Relaxed surfaces of Ti2Mo5S13 (P63/m)

Miller indices refer to the conventional cell with roughly a = 11.7 Å, c = 12.1 Å. A slab's termination, or an adsorbate's site, needn't be the most stable one. Unless it was free, the lattice is the bulk crystal's, which may come from another functional.

A (0001) slab (20 Mo, 52 S and 8 Ti atoms), relaxed in RPBE with the first 41 atoms held:
80
Lattice="11.7616 0 0 -5.8808 10.1858 0 0 0 25.9403" pbc="T T F"
Ti 0 0 6.851
S 6.752 0.274 7.769
S 3.622 1.065 7.766
S 0.478 1.959 7.788
S 9.029 2.604 7.766
S 5.881 3.395 7.776
S 2.742 4.202 7.769
S -0.476 4.984 7.769
S 8.148 5.71 7.769
S 4.992 6.517 7.766
S 1.802 7.282 7.769
S -1.326 8.106 7.769
S -4.423 8.792 7.788
S 3.945 9.621 7.788
Mo 1.816 0.532 9.319
Mo 10.393 1.307 9.319
Mo 7.225 2.089 9.319
Mo 4.077 2.885 9.319
Ti 0.911 3.697 9.319
Mo -2.274 4.415 9.319
Mo 6.34 5.213 9.319
Mo 3.194 6.009 9.319
Mo 0 6.791 9.319
Ti -3.135 7.549 9.319
Mo 5.433 8.347 9.319
Ti 2.224 9.126 9.319
Mo -0.92 9.947 9.319
S 3.61 1.062 10.849
S 9.036 2.596 10.849
S 4.995 6.528 10.849
S 6.76 0.271 10.856
S 0.449 1.836 10.902
S 5.881 3.395 10.858
S 2.735 4.196 10.856
S -0.472 4.974 10.85
S 8.147 5.719 10.856
S 1.809 7.29 10.85
S -1.337 8.108 10.85
S -4.515 8.879 10.902
S 4.067 9.657 10.902
Ti 0 0 12.538
S 1.835 0.535 14.108
S 10.381 1.322 14.108
S 5.426 8.329 14.108
S 0.893 3.697 14.237
S -3.125 7.564 14.237
S 2.233 9.11 14.237
S 7.187 2.066 14.273
S 4.077 2.929 14.273
S -2.249 4.483 14.273
S 6.379 5.191 14.273
S 3.123 5.996 14.273
S 0 6.791 14.282
S -0.874 9.892 14.273
Mo 0.447 1.827 15.687
Mo -4.522 8.885 15.687
Mo 4.075 9.66 15.687
Mo 6.804 0.22 15.803
Ti 3.648 1.058 15.773
Ti 9.021 2.63 15.773
Mo 5.881 3.395 15.812
Mo 2.669 4.183 15.803
Mo -0.446 4.974 15.811
Mo 8.169 5.783 15.803
Ti 4.973 6.497 15.773
Mo 1.796 7.313 15.811
Mo -1.351 8.085 15.811
S 1.789 0.519 17.217
S 10.417 1.29 17.217
S 5.436 8.377 17.217
S 7.225 2.068 17.338
S 4.059 2.895 17.338
S 0.873 3.594 17.32
S -2.26 4.456 17.342
S 6.358 5.223 17.338
S 3.152 6.001 17.342
S -3.204 7.633 17.32
S 2.332 9.144 17.32
S -0.892 9.915 17.342
S 0 6.791 17.366

A (0001) slab with H added as an adsorbate (1 H, 20 Mo, 52 S and 8 Ti atoms), relaxed in RPBE with the first 53 atoms held:
81
Lattice="11.7616 0 0 -5.8808 10.1858 0 0 0 25.9403" pbc="T T F"
S 7.211 2.071 6.142
S 4.069 2.905 6.142
S 0.879 3.633 6.135
S -2.258 4.469 6.137
S 6.362 5.209 6.142
S 3.139 5.996 6.137
S 0 6.791 6.132
S -3.174 7.608 6.135
S 2.295 9.131 6.135
S -0.881 9.907 6.137
S 1.81 0.526 6.187
S 10.402 1.304 6.187
S 5.431 8.356 6.187
Mo 6.805 0.226 7.68
Ti 3.655 1.056 7.68
Mo 0.447 1.828 7.708
Ti 9.02 2.637 7.68
Mo 5.881 3.395 7.684
Mo 2.674 4.179 7.68
Mo -0.452 4.974 7.68
Mo 8.163 5.78 7.68
Ti 4.968 6.493 7.68
Mo 1.799 7.308 7.68
Mo -1.347 8.09 7.68
Mo -4.521 8.885 7.708
Mo 4.075 9.659 7.708
S 7.218 2.078 9.215
S 4.072 2.896 9.215
S 0.885 3.658 9.214
S -2.266 4.467 9.221
S 6.353 5.212 9.215
S 3.145 5.99 9.221
S 0 6.791 9.222
S -3.156 7.59 9.214
S 2.27 9.124 9.214
S -0.88 9.915 9.221
S 1.814 0.529 9.267
S 10.396 1.307 9.267
S 5.432 8.35 9.267
Ti 0 0 10.902
S 0.449 1.836 12.538
S -4.515 8.879 12.538
S 4.067 9.657 12.538
S 6.76 0.271 12.584
S 3.61 1.062 12.591
S 9.036 2.596 12.591
S 5.881 3.395 12.582
S 2.735 4.196 12.584
S -0.472 4.974 12.59
S 8.147 5.719 12.584
S 4.995 6.528 12.591
S 1.809 7.29 12.59
S -1.337 8.108 12.59
Mo 1.815 0.533 14.13
Mo 10.392 1.305 14.13
Mo 7.23 2.092 14.13
Mo 4.077 2.878 14.13
Ti 0.925 3.746 14.114
Mo -2.271 4.407 14.131
Mo 6.335 5.216 14.13
Mo 3.2 6.016 14.131
Mo 0 6.791 14.129
Ti -3.099 7.512 14.114
Mo 5.435 8.348 14.13
Ti 2.175 9.114 14.114
Mo -0.929 9.949 14.131
S 6.744 0.275 15.678
S 3.614 1.063 15.68
S 0.474 1.947 15.653
S 9.034 2.598 15.68
S 5.881 3.395 15.673
S 2.748 4.208 15.678
S -0.475 4.99 15.678
S 8.151 5.702 15.678
S 4.995 6.524 15.68
S 1.797 7.28 15.677
S -1.322 8.103 15.678
S -4.432 8.802 15.653
S 3.958 9.623 15.654
Ti 0 0.001 16.725
H 5.875 10.185 18.459

A (0001) slab with H added as an adsorbate (1 H, 20 Mo, 52 S and 8 Ti atoms), relaxed in RPBE with the first 41 atoms held:
81
Lattice="11.7616 0 0 -5.8808 10.1858 0 0 0 25.9403" pbc="T T F"
Ti 0 0 6.851
S 6.752 0.274 7.769
S 3.622 1.065 7.766
S 0.478 1.959 7.788
S 9.029 2.604 7.766
S 5.881 3.395 7.776
S 2.742 4.202 7.769
S -0.476 4.984 7.769
S 8.148 5.71 7.769
S 4.992 6.517 7.766
S 1.802 7.282 7.769
S -1.326 8.106 7.769
S -4.423 8.792 7.788
S 3.945 9.621 7.788
Mo 1.816 0.532 9.319
Mo 10.393 1.307 9.319
Mo 7.225 2.089 9.319
Mo 4.077 2.885 9.319
Ti 0.911 3.697 9.319
Mo -2.274 4.415 9.319
Mo 6.34 5.213 9.319
Mo 3.194 6.009 9.319
Mo 0 6.791 9.319
Ti -3.135 7.549 9.319
Mo 5.433 8.347 9.319
Ti 2.224 9.126 9.319
Mo -0.92 9.947 9.319
S 3.61 1.062 10.849
S 9.036 2.596 10.849
S 4.995 6.528 10.849
S 6.76 0.271 10.856
S 0.449 1.836 10.902
S 5.881 3.395 10.858
S 2.735 4.196 10.856
S -0.472 4.974 10.85
S 8.147 5.719 10.856
S 1.809 7.29 10.85
S -1.337 8.108 10.85
S -4.515 8.879 10.902
S 4.067 9.657 10.902
Ti 0 0 12.538
S 1.833 0.546 14.102
S 10.37 1.337 14.092
S 5.41 8.338 14.106
S 4.058 2.93 14.249
S 0.891 3.707 14.23
S -2.252 4.496 14.243
S 6.35 5.221 14.25
S -3.142 7.561 14.224
S 2.222 9.094 14.223
S 3.11 6.003 14.255
S -0.015 6.79 14.267
S -0.888 9.881 14.254
S 7.188 2.081 14.351
Mo 0.435 1.832 15.677
Mo -4.53 8.897 15.673
Mo 4.059 9.677 15.676
Mo 6.778 0.153 15.797
Ti 3.653 1.065 15.756
Ti 9.1 2.667 15.752
Mo 5.81 3.466 15.802
Mo 2.675 4.191 15.793
Mo -0.455 4.978 15.797
Mo 8.144 5.778 15.785
Ti 4.947 6.506 15.76
Mo 1.782 7.305 15.801
Mo -1.372 8.08 15.799
S 1.788 0.529 17.206
S 10.422 1.297 17.23
S 7.216 2.08 17.217
S 5.424 8.395 17.203
S 4.032 2.895 17.339
S 0.87 3.607 17.302
S -2.265 4.467 17.337
S 6.332 5.262 17.338
S 3.14 6.009 17.337
S -3.223 7.625 17.304
S 2.325 9.119 17.314
S -0.915 9.898 17.339
S -0.017 6.786 17.356
H 7.089 2.035 18.573

A (0001) slab with S added as an adsorbate (20 Mo, 53 S and 8 Ti atoms), relaxed in RPBE with the first 53 atoms held:
81
Lattice="11.7616 0 0 -5.8808 10.1858 0 0 0 25.9403" pbc="T T F"
S 7.211 2.071 6.142
S 4.069 2.905 6.142
S 0.879 3.633 6.135
S -2.258 4.469 6.137
S 6.362 5.209 6.142
S 3.139 5.996 6.137
S 0 6.791 6.132
S -3.174 7.608 6.135
S 2.295 9.131 6.135
S -0.881 9.907 6.137
S 1.81 0.526 6.187
S 10.402 1.304 6.187
S 5.431 8.356 6.187
Mo 6.805 0.226 7.68
Ti 3.655 1.056 7.68
Mo 0.447 1.828 7.708
Ti 9.02 2.637 7.68
Mo 5.881 3.395 7.684
Mo 2.674 4.179 7.68
Mo -0.452 4.974 7.68
Mo 8.163 5.78 7.68
Ti 4.968 6.493 7.68
Mo 1.799 7.308 7.68
Mo -1.347 8.09 7.68
Mo -4.521 8.885 7.708
Mo 4.075 9.659 7.708
S 7.218 2.078 9.215
S 4.072 2.896 9.215
S 0.885 3.658 9.214
S -2.266 4.467 9.221
S 6.353 5.212 9.215
S 3.145 5.99 9.221
S 0 6.791 9.222
S -3.156 7.59 9.214
S 2.27 9.124 9.214
S -0.88 9.915 9.221
S 1.814 0.529 9.267
S 10.396 1.307 9.267
S 5.432 8.35 9.267
Ti 0 0 10.902
S 0.449 1.836 12.538
S -4.515 8.879 12.538
S 4.067 9.657 12.538
S 6.76 0.271 12.584
S 3.61 1.062 12.591
S 9.036 2.596 12.591
S 5.881 3.395 12.582
S 2.735 4.196 12.584
S -0.472 4.974 12.59
S 8.147 5.719 12.584
S 4.995 6.528 12.591
S 1.809 7.29 12.59
S -1.337 8.108 12.59
Mo 1.818 0.532 14.117
Mo 10.392 1.309 14.117
Mo 7.226 2.093 14.127
Mo 4.08 2.882 14.127
Ti 0.921 3.727 14.116
Mo -2.275 4.407 14.126
Mo 6.336 5.211 14.127
Mo 3.201 6.012 14.126
Mo 0 6.791 14.123
Ti -3.114 7.525 14.116
Mo 5.432 8.345 14.117
Ti 2.193 9.12 14.116
Mo -0.927 9.952 14.126
S 6.748 0.276 15.674
S 3.611 1.063 15.671
S 0.471 1.927 15.651
S 9.035 2.596 15.671
S 5.881 3.395 15.676
S 2.746 4.204 15.674
S -0.478 4.987 15.67
S 8.149 5.706 15.674
S 4.996 6.527 15.671
S 1.801 7.278 15.67
S -1.323 8.107 15.67
S -4.448 8.814 15.651
S 3.977 9.631 15.652
Ti 0.001 0 16.897
S 0.006 0 18.989

A (0001) slab (20 Mo, 52 S and 8 Ti atoms), relaxed in RPBE with the first 53 atoms held:
80
Lattice="11.7616 0 0 -5.8808 10.1858 0 0 0 25.9403" pbc="T T F"
S 7.211 2.071 6.142
S 4.069 2.905 6.142
S 0.879 3.633 6.135
S -2.258 4.469 6.137
S 6.362 5.209 6.142
S 3.139 5.996 6.137
S 0 6.791 6.132
S -3.174 7.608 6.135
S 2.295 9.131 6.135
S -0.881 9.907 6.137
S 1.81 0.526 6.187
S 10.402 1.304 6.187
S 5.431 8.356 6.187
Mo 6.805 0.226 7.68
Ti 3.655 1.056 7.68
Mo 0.447 1.828 7.708
Ti 9.02 2.637 7.68
Mo 5.881 3.395 7.684
Mo 2.674 4.179 7.68
Mo -0.452 4.974 7.68
Mo 8.163 5.78 7.68
Ti 4.968 6.493 7.68
Mo 1.799 7.308 7.68
Mo -1.347 8.09 7.68
Mo -4.521 8.885 7.708
Mo 4.075 9.659 7.708
S 7.218 2.078 9.215
S 4.072 2.896 9.215
S 0.885 3.658 9.214
S -2.266 4.467 9.221
S 6.353 5.212 9.215
S 3.145 5.99 9.221
S 0 6.791 9.222
S -3.156 7.59 9.214
S 2.27 9.124 9.214
S -0.88 9.915 9.221
S 1.814 0.529 9.267
S 10.396 1.307 9.267
S 5.432 8.35 9.267
Ti 0 0 10.902
S 0.449 1.836 12.538
S -4.515 8.879 12.538
S 4.067 9.657 12.538
S 6.76 0.271 12.584
S 3.61 1.062 12.591
S 9.036 2.596 12.591
S 5.881 3.395 12.582
S 2.735 4.196 12.584
S -0.472 4.974 12.59
S 8.147 5.719 12.584
S 4.995 6.528 12.591
S 1.809 7.29 12.59
S -1.337 8.108 12.59
Mo 1.806 0.532 14.143
Mo 10.398 1.298 14.143
Mo 7.235 2.093 14.133
Mo 4.076 2.874 14.133
Ti 0.93 3.771 14.112
Mo -2.271 4.406 14.135
Mo 6.331 5.219 14.133
Mo 3.201 6.016 14.135
Mo 0 6.791 14.134
Ti -3.08 7.495 14.112
Mo 5.439 8.356 14.143
Ti 2.151 9.106 14.112
Mo -0.93 9.95 14.135
S 0.481 1.982 15.641
S -4.405 8.779 15.641
S 3.924 9.611 15.641
S 6.738 0.279 15.682
S 3.612 1.063 15.691
S 9.035 2.597 15.691
S 5.881 3.395 15.671
S 2.753 4.211 15.682
S -0.475 4.994 15.684
S 8.151 5.696 15.682
S 4.995 6.527 15.691
S 1.793 7.277 15.684
S -1.318 8.1 15.684
Ti 0 0 16.556
